Relaxed point defects in MgY3Ni2Ag (Pmmn)

Each is one defect in a periodic cell, named by the atoms that it adds and removes. Nearby atoms may have rearranged, and its site needn't be the most stable one. Unless it was free, the lattice is the bulk crystal's, which may come from another functional.

One interstitial H atom (Ag4HMg4Ni8Y12, net moment 1.3 μB), relaxed in r2SCAN with the lattice free:
29
Lattice="3.7945 0 21.7651 0 3.707 -21.7651 0 0 43.5301" pbc="T T T"
Ag 0.927 2.78 -7.963
Ni 0.952 2.78 -5.143
Mg 0.949 0.926 0.822
Y 2.846 2.78 2.887
Ni 0.949 0.926 3.687
Y 0.942 2.78 6.08
Y 0.929 2.78 9.668
Y 2.846 0.918 12.085
Ag 0.971 2.78 13.802
Y 2.846 0.925 15.668
Ni 0.946 2.78 16.622
Ni 2.847 2.78 18.06
Y 0.949 0.926 18.859
Mg 2.847 2.78 20.923
Mg 0.949 0.926 22.587
Y 2.847 2.78 24.653
Ni 0.949 0.926 25.452
Ni 2.847 0.923 26.888
Y 0.957 2.78 27.846
Ag 2.847 0.888 29.709
Y 0.969 2.78 31.433
H 2.847 2.78 32.628
Y 2.847 0.934 33.85
Y 2.847 0.928 37.433
Ni 2.847 2.78 39.823
Y 0.949 0.926 40.624
Mg 2.847 2.78 42.688
Ni 2.847 0.93 48.653
Ag 2.847 0.965 51.474
